Relaxed structures from a DFT study of an O vacancy in a stack of monoclinic HfO2(010) between W(110) electrodes

They can include metastable forms and reference structures, such as a clean host or a free molecule. Learned potentials proposed many of the starting structures, and made any amorphous part.

A periodic cell (Hf56O111W75, net moment 1 μB), relaxed in r2SCAN:
242
Lattice="10.59 0 0 -1.6816 10.0883 0 0.0803 -0.7164 30.0287" pbc="T T T"
W 0.774 6.169 0.046
W 6.141 7.562 0.013
W 5.553 2.25 0.083
W 8.53 5.53 0.134
W 3.332 6.873 0.085
W 3.218 4.241 0.156
W 4.111 0.467 2.164
W 6.845 1.147 2.151
W 9.555 1.82 2.15
W 1.665 2.479 2.185
W 4.375 3.161 2.236
W 7.096 3.841 2.232
W 9.819 4.493 2.208
W 1.913 5.169 2.248
W 7.36 6.531 2.218
W -0.522 7.2 2.223
W 2.19 7.879 2.228
W 4.901 8.559 2.179
W 7.633 9.216 2.174
W -0.259 9.888 2.163
W 4.672 5.858 2.264
W 8.082 0.141 4.397
W 0.197 0.816 4.426
W 2.899 1.484 4.433
W 5.621 2.151 4.428
W 8.335 2.826 4.421
W 5.88 4.848 4.446
W 6.143 7.548 4.427
W 8.849 8.211 4.43
W 0.948 8.894 4.438
W 3.676 9.561 4.417
W 0.447 3.494 4.454
W 3.156 4.17 4.48
W 8.595 5.519 4.457
W 0.704 6.201 4.466
W 3.416 6.871 4.458
W 6.841 1.151 6.622
W 9.578 1.799 6.645
W 4.935 8.569 6.63
W 4.125 0.486 6.653
W 1.666 2.499 6.748
W 4.385 3.173 6.69
W 7.119 3.843 6.677
W -0.738 4.526 6.703
W 1.912 5.165 6.708
W 4.669 5.87 6.655
W 7.39 6.522 6.679
W -0.532 7.18 6.714
W 2.191 7.878 6.671
W 7.611 9.202 6.654
W -0.26 9.885 6.678
W 8.37 2.863 8.721
W 3.364 6.891 8.729
W 3.219 4.233 8.848
W 6.107 7.522 8.846
W 3.687 9.573 8.793
W 8.057 0.162 8.912
W 0.06 0.755 8.856
W 2.968 1.498 8.921
W 5.652 2.132 8.897
W 5.913 4.868 8.877
W 0.871 8.926 8.879
W 0.661 6.225 8.982
W 8.824 8.186 8.963
W 0.489 3.5 9.108
W 8.587 5.472 9.088
O 2.305 3.047 10.297
O 2.616 0.135 10.631
O 0.084 1.88 10.567
O 4.509 4.785 10.572
O 5.57 7.505 10.84
O 3.632 9.456 10.816
O 7.968 0.039 10.886
O 5.885 2.383 11.024
Hf 7.318 8.482 11.421
Hf 7.804 3.487 11.497
Hf 1.953 8.63 11.532
Hf 3.959 2.948 11.574
Hf 0.99 0.74 11.935
Hf 0.097 5.708 11.904
Hf 5.432 5.916 12.034
Hf 6.352 0.564 12.061
O 1.789 6.845 12.506
O 2.649 1.792 12.674
O 7.932 1.858 12.708
O 7.13 6.878 12.727
O 9.217 4.39 12.826
O 8.506 9.504 12.877
O 6.592 4.414 13.021
O 3.985 4.414 13.06
O 1.215 4.498 13.112
O 0.569 9.376 13.103
O 3.167 9.503 13.182
O 5.145 1.932 13.315
O -0.824 6.864 13.315
O 5.828 9.423 13.276
O 4.395 6.9 13.428
O 0.085 1.795 13.468
Hf 2.684 5.778 14.044
Hf 8.93 0.745 14.102
Hf 8.083 5.758 14.072
Hf 3.576 0.736 14.159
Hf 0.073 3.515 14.526
Hf -0.773 8.528 14.502
Hf 5.329 3.56 14.616
Hf 4.496 8.573 14.627
O 8.912 2.485 15.2
O 2.733 7.498 15.227
O 8.101 7.496 15.21
O 3.63 2.458 15.32
O 10.293 -0.159 15.606
O 2.311 -0.118 15.632
O 1.507 4.896 15.616
O 6.788 4.906 15.562
O 9.446 4.923 15.62
O 4.972 -0.127 15.741
O 7.656 -0.1 15.682
O 4.134 4.93 15.69
O 6.292 2.448 16.019
O 0.138 7.514 16.015
O 0.92 2.485 16.104
O 5.452 7.517 16.061
Hf 8.016 3.517 16.691
Hf 1.88 8.55 16.739
Hf 7.185 8.581 16.691
Hf 2.692 3.547 16.752
Hf 1.004 0.694 17.073
Hf 0.125 5.781 17.123
Hf 6.284 0.732 17.171
Hf 5.419 5.792 17.16
O 8.046 1.804 17.829
O 1.862 6.826 17.826
O 7.17 6.854 17.81
O 2.576 1.818 17.911
O 3.98 4.406 18.21
O 6.639 4.401 18.228
O 9.298 4.402 18.166
O 3.157 9.437 18.226
O 8.471 9.613 18.158
O 1.328 4.402 18.285
O 0.509 9.425 18.25
O 5.812 9.426 18.282
O 5.332 1.817 18.607
O -0.775 6.847 18.612
O 4.511 6.839 18.644
Hf 3.625 0.76 19.323
Hf 2.782 5.803 19.333
Hf 8.067 5.789 19.282
Hf 8.863 0.721 19.355
Hf 5.361 3.543 19.746
Hf 0.068 3.62 19.792
Hf -0.74 8.555 19.753
Hf 4.527 8.571 19.771
O 8.98 2.49 20.348
O 3.656 2.488 20.421
O 2.805 7.519 20.449
O 8.105 7.524 20.372
O 6.798 4.919 20.735
O 2.36 -0.139 20.765
O 7.629 -0.132 20.77
O 10.288 -0.12 20.822
O 1.495 4.95 20.796
O 4.992 -0.114 20.878
O 4.146 4.915 20.896
O 9.445 4.932 20.877
O 1.017 2.456 21.119
O 6.304 2.454 21.174
O 0.166 7.525 21.231
O 5.477 7.486 21.201
Hf 2.708 3.549 21.921
Hf 7.981 3.536 21.89
Hf 7.188 8.545 21.89
Hf 1.893 8.606 21.937
Hf 0.998 0.728 22.309
Hf 6.238 0.785 22.379
Hf 0.145 5.81 22.393
Hf 5.41 5.802 22.386
O 2.711 1.812 22.95
O 8.009 1.781 22.943
O 7.172 6.849 23.051
O 1.86 6.898 23.092
O 6.606 4.357 23.334
O 5.809 9.371 23.308
O 1.333 4.392 23.431
O 9.271 4.387 23.392
O 3.943 4.458 23.446
O 8.51 9.365 23.353
O 0.529 9.468 23.431
O 3.172 9.475 23.398
O 0.083 1.778 23.729
O -0.721 6.854 23.849
O 4.485 6.872 23.841
O 5.337 1.888 23.85
Hf 8.91 0.64 24.372
Hf 3.581 0.825 24.538
Hf 8.105 5.752 24.48
Hf 2.754 5.817 24.554
Hf -0.005 3.438 24.95
Hf 4.564 8.668 24.925
Hf 5.278 3.603 25.008
Hf -0.644 8.617 25.032
O 7.37 0.16 25.608
O 9.082 2.188 25.613
O 3.479 2.564 25.643
O 6.686 5.007 25.722
O 2.381 -0.094 25.928
O 4.947 -0.016 25.931
O 1.32 4.969 25.913
O 8.594 7.201 25.901
O 3.093 7.423 25.946
O 10.129 -0.371 26.061
O 9.267 4.652 26.123
O 3.964 4.957 26.215
O 5.846 7.617 26.278
O 0.539 7.597 26.417
O 0.857 2.418 26.501
O 6.141 2.68 26.587
Hf 2.443 3.627 27.104
Hf 1.986 8.918 27.178
Hf -0.199 5.974 27.342
Hf 6.422 0.765 27.39
Hf 9.936 1.25 27.399
Hf 7.509 4.094 27.371
Hf 7.499 8.096 27.378
Hf 4.528 6.596 27.498
O 8.246 -0.264 27.897
O 8.213 2.188 27.907
O 4.02 8.748 27.874
O 6.008 5.283 28.249
O 8.523 5.997 28.227
O 0.637 4.339 28.322
O 4.506 0.859 28.407
O 2.343 2.406 28.758
W 8.172 -0.585 29.94
W 3.009 0.708 29.872
W 8.381 2.205 29.941
W 0.531 2.714 29.947
W 3.738 8.711 29.889
W 0.327 -0.001 29.961
W 5.838 4.169 30.025
W 8.961 7.446 29.959
W 1.032 8.153 29.969

A periodic cell (Hf56O111W75), relaxed in r2SCAN:
242
Lattice="10.59 0 0 -1.6816 10.0883 0 0.0803 -0.7164 30.0287" pbc="T T T"
W 5.76 4.891 -0.003
W 0.778 6.174 0.044
W 6.143 7.564 0.02
W 5.559 2.255 0.086
W 8.527 5.533 0.134
W 3.334 6.875 0.09
W 3.22 4.245 0.157
W 4.111 0.471 2.165
W 6.845 1.15 2.151
W 9.555 1.822 2.151
W 1.666 2.483 2.186
W 4.375 3.164 2.236
W 7.097 3.845 2.234
W 9.819 4.496 2.206
W 1.914 5.173 2.248
W 7.36 6.535 2.218
W -0.522 7.202 2.223
W 2.189 7.884 2.231
W 4.9 8.563 2.18
W 7.634 9.219 2.176
W -0.259 9.892 2.165
W 4.671 5.861 2.266
W 8.081 0.145 4.398
W 0.196 0.82 4.428
W 2.898 1.489 4.434
W 5.619 2.154 4.428
W 8.334 2.829 4.42
W 5.879 4.853 4.446
W 6.141 7.553 4.429
W 8.847 8.215 4.432
W 0.946 8.898 4.439
W 3.675 9.565 4.418
W 0.446 3.498 4.454
W 3.154 4.174 4.481
W 8.593 5.523 4.457
W 0.702 6.205 4.466
W 3.414 6.876 4.459
W 6.838 1.154 6.622
W 9.575 1.803 6.645
W 4.934 8.572 6.632
W 4.123 0.49 6.653
W 4.383 3.179 6.691
W 7.115 3.845 6.673
W -0.741 4.529 6.704
W 1.908 5.168 6.709
W 4.667 5.876 6.658
W 7.388 6.525 6.681
W -0.533 7.185 6.713
W 2.187 7.883 6.67
W 7.609 9.205 6.655
W -0.262 9.889 6.679
W 1.663 2.503 6.751
W 8.362 2.87 8.718
W 3.354 6.9 8.725
W 3.676 9.578 8.793
W 8.052 0.17 8.911
W 0.052 0.757 8.861
W 2.964 1.508 8.921
W 5.647 2.138 8.892
W 3.214 4.239 8.851
W 5.912 4.874 8.879
W 6.105 7.529 8.86
W 0.865 8.929 8.88
W 0.646 6.234 8.984
W 8.813 8.191 8.964
W 0.487 3.503 9.113
W 8.575 5.476 9.063
O 2.309 3.051 10.301
O 2.601 0.142 10.614
O 0.079 1.885 10.562
O 4.522 4.786 10.565
O 5.556 7.523 10.844
O 3.612 9.519 10.815
O 7.946 0.064 10.879
O 5.89 2.376 11.014
Hf 7.3 8.513 11.442
Hf 7.815 3.476 11.526
Hf 3.969 2.949 11.592
Hf 1.952 8.661 11.559
Hf 0.124 5.737 11.932
Hf 0.99 0.756 11.952
Hf 5.434 5.925 12.039
Hf 6.347 0.571 12.099
O 1.819 6.861 12.504
O 2.656 1.794 12.674
O 7.936 1.859 12.721
O 7.147 6.877 12.704
O 9.22 4.418 12.796
O 8.506 9.52 12.884
O 6.6 4.418 13.004
O 3.994 4.425 13.05
O 1.225 4.516 13.12
O 0.562 9.386 13.083
O 3.167 9.503 13.192
O 5.15 1.941 13.306
O -0.802 6.886 13.325
O 5.839 9.417 13.271
O 4.415 6.904 13.44
O 0.085 1.811 13.462
Hf 8.945 0.739 14.134
Hf 2.7 5.788 14.066
Hf 8.102 5.78 14.081
Hf 3.568 0.735 14.19
Hf 0.09 3.521 14.545
Hf -0.757 8.563 14.546
Hf 5.342 3.564 14.62
Hf 4.503 8.575 14.65
O 8.925 2.491 15.2
O 2.74 7.507 15.236
O 8.108 7.514 15.202
O 3.642 2.473 15.302
O 2.32 -0.138 15.611
O 10.291 -0.132 15.638
O 1.52 4.909 15.616
O 6.802 4.908 15.551
O 9.457 4.929 15.607
O 4.972 -0.117 15.74
O 7.651 -0.106 15.676
O 4.145 4.935 15.683
O 6.293 2.448 16.01
O 0.136 7.505 16.021
O 0.949 2.493 16.08
O 5.454 7.505 16.062
Hf 2.704 3.549 16.75
Hf 8.021 3.518 16.694
Hf 1.856 8.571 16.743
Hf 7.187 8.573 16.709
Hf 0.133 5.778 17.14
Hf 6.279 0.733 17.182
Hf 0.926 0.78 17.203
Hf 5.427 5.791 17.174
O 8.02 1.799 17.814
O 1.855 6.836 17.837
O 7.179 6.831 17.806
O 2.622 1.815 17.876
O 9.3 4.402 18.15
O 3.989 4.407 18.209
O 6.643 4.385 18.229
O 3.149 9.435 18.227
O 8.456 9.505 18.167
O 1.34 4.394 18.272
O 0.491 9.449 18.259
O 5.806 9.418 18.266
O 5.334 1.812 18.617
O -0.77 6.839 18.62
O 4.518 6.837 18.647
Hf 8.915 0.746 19.306
Hf 3.616 0.755 19.322
Hf 2.778 5.799 19.333
Hf 8.086 5.77 19.291
Hf 0.072 3.499 19.731
Hf 5.361 3.537 19.746
Hf -0.748 8.552 19.751
Hf 4.54 8.577 19.766
O 3.641 2.488 20.41
O 8.946 2.479 20.351
O 2.816 7.514 20.449
O 8.112 7.496 20.386
O 6.797 4.912 20.737
O 2.364 -0.15 20.774
O 7.639 -0.138 20.771
O 1.512 4.931 20.791
O 10.291 -0.151 20.852
O 4.994 -0.118 20.876
O 4.153 4.909 20.9
O 9.447 4.896 20.863
O 1.007 2.453 21.166
O 6.289 2.455 21.19
O 0.175 7.509 21.226
O 5.48 7.48 21.2
Hf 2.708 3.542 21.913
Hf 7.991 3.529 21.873
Hf 7.19 8.547 21.871
Hf 1.897 8.589 21.926
Hf 1.004 0.713 22.306
Hf 6.251 0.771 22.358
Hf 0.149 5.778 22.351
Hf 5.416 5.797 22.377
O 8.019 1.771 22.942
O 2.724 1.8 22.951
O 7.17 6.845 23.052
O 1.866 6.882 23.085
O 6.609 4.352 23.338
O 5.815 9.361 23.315
O 1.337 4.381 23.436
O 9.275 4.363 23.392
O 8.512 9.346 23.375
O 0.537 9.451 23.432
O 3.179 9.463 23.398
O 3.946 4.447 23.451
O 0.094 1.753 23.751
O -0.714 6.826 23.837
O 4.487 6.861 23.847
O 5.351 1.871 23.859
Hf 8.909 0.63 24.36
Hf 3.589 0.812 24.523
Hf 8.105 5.741 24.454
Hf 2.751 5.806 24.538
Hf -0.004 3.428 24.933
Hf 4.565 8.662 24.908
Hf 5.285 3.593 24.991
Hf -0.646 8.598 25.006
O 7.379 0.143 25.615
O 9.085 2.172 25.619
O 3.484 2.551 25.643
O 6.689 4.999 25.72
O 2.386 -0.111 25.92
O 4.952 -0.026 25.935
O 1.32 4.955 25.915
O 8.598 7.183 25.893
O 3.095 7.414 25.949
O 10.137 -0.393 26.085
O 9.266 4.633 26.127
O 3.964 4.948 26.222
O 5.848 7.608 26.291
O 0.54 7.581 26.41
O 0.858 2.411 26.502
O 6.143 2.675 26.592
Hf 2.451 3.609 27.087
Hf 1.984 8.902 27.157
Hf -0.198 5.956 27.317
Hf 6.425 0.758 27.378
Hf 9.94 1.249 27.38
Hf 7.508 4.091 27.36
Hf 7.508 8.094 27.358
Hf 4.523 6.585 27.486
O 8.249 -0.267 27.904
O 8.219 2.187 27.911
O 4.018 8.739 27.88
O 8.531 6.001 28.229
O 0.632 4.339 28.332
O 6.014 5.292 28.252
O 4.518 0.861 28.421
O 2.348 2.411 28.76
W 8.174 -0.588 29.936
W 3.012 0.71 29.872
W 8.383 2.208 29.94
W 0.533 2.715 29.949
W 3.739 8.714 29.884
W 0.331 0.001 29.97
W 8.961 7.448 29.96
W 1.032 8.155 29.972

A periodic cell (Hf56O111W75, net moment 1 μB), relaxed in HSE06:
242
Lattice="10.59 0 0 -1.6816 10.0883 0 0.0803 -0.7164 30.0287" pbc="T T T"
W 5.794 4.906 0.019
W 6.168 7.566 0.041
W 5.591 2.265 0.108
W 8.559 5.549 0.143
W 0.813 6.178 0.069
W 3.369 6.886 0.115
W 3.248 4.246 0.183
W 4.152 0.477 2.191
W 6.88 1.155 2.162
W 9.592 1.831 2.164
W 1.701 2.488 2.204
W 4.415 3.172 2.249
W -0.737 4.505 2.215
W 7.399 6.542 2.23
W -0.484 7.208 2.239
W 2.233 7.889 2.25
W 4.941 8.568 2.199
W 7.671 9.228 2.19
W -0.218 9.898 2.183
W 7.137 3.851 2.252
W 1.953 5.177 2.264
W 4.711 5.864 2.287
W 8.124 0.151 4.415
W 0.237 0.828 4.434
W 2.945 1.49 4.442
W 8.375 2.834 4.427
W 6.185 7.556 4.439
W 8.891 8.221 4.439
W 3.717 9.571 4.436
W 5.667 2.161 4.451
W 0.49 3.5 4.465
W 3.2 4.178 4.496
W 5.921 4.857 4.456
W 8.639 5.523 4.47
W 0.75 6.214 4.475
W 3.458 6.881 4.475
W 0.989 8.901 4.453
W 6.887 1.156 6.638
W 4.172 0.493 6.668
W 9.622 1.804 6.658
W 1.714 2.505 6.749
W 4.433 3.172 6.705
W 7.169 3.841 6.706
W -0.695 4.533 6.696
W 1.962 5.171 6.716
W 4.713 5.876 6.668
W 7.435 6.532 6.675
W -0.485 7.182 6.718
W 2.25 7.882 6.691
W 4.973 8.583 6.651
W 7.656 9.213 6.65
W -0.21 9.892 6.676
W 8.42 2.857 8.728
W 0.118 0.762 8.849
W 3.262 4.234 8.845
W 3.417 6.892 8.755
W 6.183 7.524 8.803
W 3.753 9.604 8.83
W 8.106 0.143 8.942
W 3.015 1.499 8.944
W 5.948 4.874 8.873
W 0.724 6.232 8.95
W 0.914 8.94 8.868
W 5.672 2.098 8.959
W 8.89 8.185 8.954
W 0.544 3.508 9.089
W 8.622 5.455 9.098
O 2.314 3.057 10.267
O 0.11 1.885 10.525
O 2.647 0.135 10.634
O 4.536 4.803 10.563
O 5.693 7.414 10.781
O 3.714 9.064 10.813
O 8.073 -0.057 10.896
O 5.889 2.511 11.041
Hf 7.404 8.381 11.415
Hf 7.768 3.513 11.503
Hf 1.928 8.6 11.545
Hf 3.942 2.968 11.586
Hf 6.345 0.547 11.805
Hf 0.975 0.733 11.928
Hf 0.012 5.7 11.891
Hf 5.4 5.933 12.062
O 1.695 6.835 12.494
O 7.893 1.841 12.617
O 2.593 1.816 12.662
O 7.051 6.905 12.818
O 9.173 4.392 12.857
O 8.48 9.494 12.883
O 6.559 4.437 13.033
O 3.943 4.441 13.056
O 1.151 4.513 13.113
O 0.528 9.396 13.104
O 3.121 9.57 13.094
O 5.741 9.476 13.229
O 5.084 1.967 13.26
O -0.893 6.877 13.296
O 0.024 1.792 13.43
O 4.297 6.938 13.37
Hf 8.856 0.745 14.046
Hf 2.625 5.788 14.033
Hf 3.548 0.754 14.124
Hf 8.051 5.758 14.102
Hf 0.026 3.497 14.51
Hf -0.812 8.538 14.502
Hf 5.289 3.549 14.605
Hf 4.455 8.612 14.567
O 8.856 2.482 15.166
O 2.691 7.517 15.194
O 8.099 7.484 15.246
O 3.603 2.46 15.312
O 10.25 -0.159 15.592
O 2.28 -0.121 15.622
O 1.473 4.89 15.613
O 6.753 4.898 15.571
O 9.415 4.904 15.627
O 4.938 -0.124 15.706
O 7.617 -0.102 15.658
O 4.099 4.929 15.676
O 6.26 2.447 16.009
O 0.119 7.509 16.002
O 5.42 7.524 16.01
O 0.891 2.48 16.088
Hf 2.658 3.545 16.743
Hf 7.982 3.507 16.686
Hf 1.847 8.549 16.718
Hf 7.142 8.587 16.674
Hf 0.973 0.691 17.055
Hf 0.097 5.782 17.116
Hf 5.386 5.808 17.135
Hf 6.25 0.731 17.151
O 8.009 1.8 17.823
O 1.827 6.828 17.819
O 7.117 6.867 17.813
O 2.536 1.82 17.906
O 3.949 4.414 18.201
O 6.605 4.412 18.219
O 9.265 4.404 18.168
O 0.478 9.431 18.242
O 3.126 9.447 18.207
O 8.439 9.62 18.15
O 1.297 4.407 18.281
O 5.777 9.435 18.272
O 5.297 1.817 18.594
O -0.815 6.848 18.601
O 4.47 6.846 18.625
Hf 8.834 0.72 19.347
Hf 3.596 0.762 19.311
Hf 2.756 5.806 19.322
Hf 8.034 5.795 19.27
Hf 5.337 3.539 19.735
Hf -0.765 8.552 19.746
Hf 0.043 3.617 19.788
Hf 4.499 8.567 19.761
O 8.966 2.484 20.346
O 3.64 2.484 20.42
O 2.788 7.516 20.446
O 8.089 7.521 20.373
O 6.778 4.909 20.73
O 2.338 -0.147 20.76
O 7.608 -0.143 20.764
O 10.266 -0.127 20.819
O 1.477 4.939 20.794
O 4.97 -0.123 20.872
O 4.126 4.908 20.893
O 9.424 4.923 20.878
O 1.003 2.455 21.117
O 6.292 2.451 21.165
O 0.154 7.519 21.223
O 5.458 7.485 21.195
Hf 2.69 3.542 21.919
Hf 7.961 3.533 21.887
Hf 7.165 8.541 21.888
Hf 1.871 8.6 21.933
Hf 0.981 0.73 22.305
Hf 6.223 0.781 22.369
Hf 0.133 5.806 22.387
Hf 5.393 5.801 22.379
O 7.986 1.779 22.947
O 2.689 1.809 22.958
O 7.15 6.843 23.044
O 1.843 6.895 23.096
O 6.59 4.361 23.332
O 5.792 9.377 23.31
O 1.322 4.397 23.434
O 9.258 4.384 23.398
O 3.932 4.457 23.449
O 8.489 9.372 23.354
O 0.51 9.468 23.426
O 3.156 9.476 23.399
O 0.062 1.78 23.729
O 5.323 1.88 23.849
O -0.735 6.845 23.847
O 4.469 6.867 23.848
Hf 8.897 0.644 24.373
Hf 3.577 0.814 24.535
Hf 8.087 5.752 24.476
Hf 2.745 5.81 24.555
Hf 4.556 8.663 24.93
Hf -0.015 3.436 24.957
Hf 5.275 3.591 25.011
Hf -0.659 8.599 25.028
O 7.37 0.144 25.618
O 9.089 2.179 25.631
O 3.488 2.55 25.652
O 6.688 4.985 25.728
O 2.39 -0.131 25.92
O 4.941 -0.032 25.944
O 1.326 4.946 25.923
O 8.538 7.223 25.855
O 3.086 7.412 25.959
O 10.132 -0.373 26.077
O 9.268 4.658 26.151
O 3.96 4.948 26.226
O 5.829 7.617 26.306
O 0.508 7.573 26.441
O 0.861 2.414 26.507
O 6.155 2.671 26.591
Hf 2.452 3.605 27.112
Hf 1.98 8.893 27.176
Hf 6.431 0.755 27.405
Hf 9.939 1.244 27.409
Hf 7.502 4.083 27.386
Hf -0.171 5.939 27.385
Hf 7.502 8.094 27.374
Hf 4.524 6.584 27.514
O 8.258 -0.266 27.912
O 8.222 2.182 27.924
O 4.012 8.741 27.889
O 8.55 6.079 28.231
O 6.037 5.318 28.27
O 0.689 4.316 28.351
O 4.548 0.87 28.453
O 2.378 2.406 28.789
W 3.054 0.729 29.902
W 3.759 8.716 29.894
W 8.202 -0.584 29.952
W 0.361 0.008 29.985
W 8.414 2.219 29.955
W 0.569 2.744 29.96
W 8.991 7.457 29.988
W 1.068 8.172 30.005

A periodic cell (Hf56O111W75), relaxed in HSE06:
242
Lattice="10.59 0 0 -1.6816 10.0883 0 0.0803 -0.7164 30.0287" pbc="T T T"
W 5.776 4.904 0.013
W 6.159 7.566 0.038
W 5.577 2.266 0.102
W 8.541 5.544 0.142
W 0.798 6.177 0.061
W 3.35 6.884 0.11
W 3.231 4.246 0.175
W 4.131 0.476 2.181
W 6.861 1.154 2.153
W 9.574 1.829 2.156
W 1.682 2.486 2.198
W 4.394 3.171 2.24
W 7.118 3.851 2.245
W 9.834 4.502 2.211
W 7.379 6.541 2.223
W -0.503 7.206 2.233
W 2.211 7.889 2.242
W 4.921 8.567 2.189
W 7.653 9.227 2.186
W -0.238 9.897 2.175
W 1.932 5.177 2.255
W 4.691 5.864 2.277
W 8.102 0.15 4.403
W 0.214 0.827 4.43
W 2.919 1.492 4.434
W 5.643 2.16 4.437
W 8.353 2.833 4.418
W 5.898 4.858 4.443
W 6.162 7.558 4.431
W 8.867 8.221 4.433
W 0.965 8.902 4.446
W 3.695 9.572 4.424
W 0.466 3.501 4.456
W 3.176 4.178 4.487
W 8.615 5.526 4.462
W 0.723 6.211 4.468
W 3.434 6.881 4.462
W 6.859 1.16 6.622
W 9.596 1.808 6.649
W 4.956 8.58 6.634
W 4.146 0.491 6.654
W 1.685 2.504 6.745
W 4.402 3.179 6.686
W 7.142 3.848 6.681
W -0.72 4.534 6.691
W 1.931 5.17 6.704
W 4.689 5.878 6.654
W 7.41 6.535 6.676
W -0.513 7.186 6.71
W 2.215 7.884 6.668
W 7.628 9.212 6.653
W -0.24 9.892 6.675
W 8.38 2.873 8.709
W 3.389 6.895 8.714
W 3.234 4.238 8.842
W 6.128 7.532 8.84
W 3.702 9.584 8.793
W 8.069 0.168 8.921
W 0.075 0.762 8.855
W 2.979 1.508 8.914
W 5.663 2.135 8.893
W 5.92 4.881 8.862
W 0.679 6.233 8.948
W 0.892 8.938 8.868
W 8.84 8.196 8.955
W 0.516 3.505 9.094
W 8.587 5.472 9.061
O 2.312 3.049 10.269
O 0.096 1.888 10.533
O 2.621 0.148 10.606
O 4.533 4.782 10.556
O 5.591 7.509 10.825
O 3.631 9.429 10.812
O 7.981 0.031 10.878
O 5.879 2.397 11.01
Hf 7.331 8.476 11.431
Hf 7.786 3.487 11.52
Hf 3.959 2.955 11.584
Hf 1.939 8.66 11.562
Hf 0.985 0.753 11.938
Hf 0.08 5.741 11.915
Hf 6.348 0.566 12.039
Hf 5.42 5.935 12.034
O 1.778 6.86 12.487
O 2.639 1.8 12.663
O 7.923 1.861 12.691
O 7.111 6.887 12.736
O 9.193 4.426 12.798
O 8.495 9.52 12.883
O 3.975 4.432 13.043
O 6.579 4.428 12.998
O 1.187 4.536 13.117
O 0.546 9.399 13.077
O 3.151 9.524 13.172
O 5.13 1.947 13.281
O -0.831 6.891 13.317
O 5.809 9.445 13.269
O 0.063 1.81 13.441
O 4.371 6.918 13.409
Hf 8.925 0.742 14.117
Hf 2.675 5.793 14.053
Hf 8.089 5.782 14.088
Hf 3.558 0.743 14.178
Hf 0.073 3.514 14.536
Hf -0.773 8.565 14.542
Hf 5.326 3.56 14.611
Hf 4.485 8.58 14.633
O 8.913 2.487 15.192
O 2.728 7.508 15.226
O 8.111 7.509 15.217
O 3.638 2.471 15.298
O 6.789 4.897 15.55
O 2.309 -0.144 15.603
O 10.275 -0.136 15.63
O 1.507 4.902 15.611
O 9.445 4.917 15.606
O 4.959 -0.124 15.731
O 7.637 -0.112 15.674
O 4.132 4.928 15.676
O 6.285 2.446 16.001
O 0.133 7.501 16.012
O 5.447 7.503 16.041
O 0.948 2.488 16.064
Hf 2.69 3.547 16.745
Hf 8.007 3.51 16.693
Hf 1.841 8.567 16.736
Hf 7.169 8.572 16.705
Hf 0.121 5.778 17.135
Hf 6.266 0.733 17.174
Hf 0.914 0.783 17.198
Hf 5.413 5.794 17.165
O 7.997 1.799 17.819
O 1.834 6.837 17.838
O 7.151 6.835 17.813
O 2.603 1.817 17.877
O 9.285 4.406 18.15
O 3.975 4.412 18.207
O 6.629 4.391 18.226
O 3.134 9.442 18.223
O 8.442 9.51 18.163
O 1.327 4.399 18.268
O 5.791 9.424 18.265
O 0.477 9.454 18.255
O 5.313 1.812 18.61
O -0.793 6.84 18.611
O 4.494 6.838 18.637
Hf 8.904 0.746 19.305
Hf 3.604 0.756 19.319
Hf 2.766 5.799 19.331
Hf 8.073 5.772 19.289
Hf 0.061 3.492 19.727
Hf 5.349 3.532 19.743
Hf -0.76 8.548 19.748
Hf 4.526 8.572 19.762
O 3.64 2.482 20.418
O 8.945 2.474 20.358
O 8.111 7.492 20.392
O 2.812 7.509 20.453
O 6.788 4.902 20.737
O 2.354 -0.159 20.774
O 7.63 -0.148 20.771
O 1.504 4.92 20.792
O 10.282 -0.16 20.852
O 4.983 -0.128 20.876
O 4.143 4.9 20.901
O 9.439 4.886 20.864
O 1.007 2.45 21.163
O 6.288 2.451 21.185
O 0.174 7.503 21.221
O 5.475 7.477 21.197
Hf 2.698 3.536 21.916
Hf 7.98 3.525 21.876
Hf 7.177 8.541 21.873
Hf 1.885 8.582 21.928
Hf 0.996 0.715 22.306
Hf 0.143 5.776 22.349
Hf 6.244 0.769 22.354
Hf 5.407 5.796 22.376
O 2.706 1.798 22.963
O 8.001 1.77 22.951
O 7.154 6.841 23.053
O 1.852 6.88 23.092
O 6.6 4.356 23.34
O 5.805 9.366 23.318
O 1.329 4.386 23.441
O 9.267 4.363 23.398
O 8.499 9.352 23.38
O 0.525 9.452 23.429
O 3.17 9.465 23.402
O 3.94 4.448 23.457
O 0.075 1.756 23.746
O -0.727 6.82 23.836
O 5.338 1.866 23.859
O 4.473 6.858 23.852
Hf 8.901 0.632 24.362
Hf 3.586 0.806 24.525
Hf 8.093 5.739 24.459
Hf 2.745 5.802 24.543
Hf -0.011 3.425 24.94
Hf 4.559 8.659 24.913
Hf 5.281 3.583 24.997
Hf -0.656 8.582 25.006
O 7.377 0.131 25.623
O 9.095 2.162 25.634
O 3.491 2.543 25.654
O 6.689 4.982 25.728
O 2.393 -0.142 25.914
O 4.947 -0.04 25.947
O 1.322 4.937 25.925
O 8.561 7.197 25.868
O 3.09 7.406 25.96
O 10.139 -0.395 26.098
O 9.265 4.635 26.147
O 3.958 4.942 26.232
O 5.833 7.607 26.311
O 0.519 7.561 26.429
O 0.862 2.408 26.506
O 6.154 2.668 26.596
Hf 2.453 3.596 27.098
Hf 1.977 8.882 27.157
Hf 6.429 0.75 27.389
Hf 9.94 1.246 27.386
Hf 7.499 4.084 27.376
Hf -0.183 5.93 27.353
Hf 7.506 8.095 27.358
Hf 4.519 6.579 27.5
O 8.255 -0.267 27.915
O 8.225 2.184 27.923
O 4.009 8.735 27.891
O 8.547 6.046 28.237
O 6.032 5.321 28.273
O 0.663 4.316 28.353
O 4.544 0.865 28.458
O 2.363 2.405 28.783
W 8.19 -0.591 29.943
W 3.037 0.728 29.892
W 8.398 2.216 29.948
W 3.744 8.712 29.885
W 0.351 0.002 29.987
W 0.557 2.739 29.955
W 8.976 7.45 29.979
W 1.048 8.169 29.995
